Relaxed point defects in RbErZnSe3 (Cmcm)

Each is one defect in a periodic cell, named by the atoms that it adds and removes. Nearby atoms may have rearranged, and its site needn't be the most stable one. Unless it was free, the lattice is the bulk crystal's, which may come from another functional.

Fe in place of one Er atom (Er7FeRb8Se24Zn8, atomic moments summing to 4.6 μB), relaxed in r2SCAN+rVV10:
48
Lattice="6.1218 -7.5089 0 10.2029 7.5089 0 -2.0406 -7.5089 10.7698" pbc="T T T"
Er 12.283 -0.009 0.002
Se 8.01 -5.735 0.579
Se 14.435 1.757 0.581
Se 6.102 1.875 0.62
Se 10.228 1.863 0.617
Se 6.128 -8.419 2.602
Zn 4.11 -6.943 2.685
Zn 8.124 -6.922 2.681
Rb 2.072 -3.673 2.65
Rb 10.16 -3.663 2.657
Rb 6.116 -3.645 2.7
Se 4.076 -0.879 2.686
Se 8.157 -0.87 2.707
Se 12.238 -0.897 2.691
Zn 6.116 0.617 2.694
Zn 10.199 0.612 2.693
Rb 8.16 3.85 2.682
Se 4.083 -5.655 4.741
Se 8.148 -5.651 4.747
Se 12.23 -5.625 4.762
Se 10.201 1.878 4.76
Er 6.121 -7.538 5.338
Er 10.201 -7.508 5.383
Er 8.156 0.031 5.428
Er 12.241 0.001 5.383
Se 4.078 -9.386 6.006
Se 2.049 -1.88 6.004
Se 6.13 -1.857 6.021
Se 10.195 -1.85 6.025
Rb 6.118 -11.356 8.084
Zn 4.082 -8.118 8.073
Zn 8.165 -8.125 8.073
Se 2.041 -6.611 8.076
Se 6.124 -6.637 8.06
Se 10.204 -6.627 8.081
Rb 8.162 -3.86 8.067
Rb 4.119 -3.844 8.11
Rb 12.207 -3.833 8.117
Zn 6.155 -0.585 8.086
Zn 10.17 -0.566 8.083
Se 8.152 0.911 8.165
Se 4.051 -9.369 10.15
Se 8.177 -9.383 10.148
Se -0.156 -9.264 10.188
Se 6.268 -1.772 10.188
Er 1.996 -7.498 10.765
Er 6.119 -7.508 10.768
Fe 14.281 -7.508 10.768
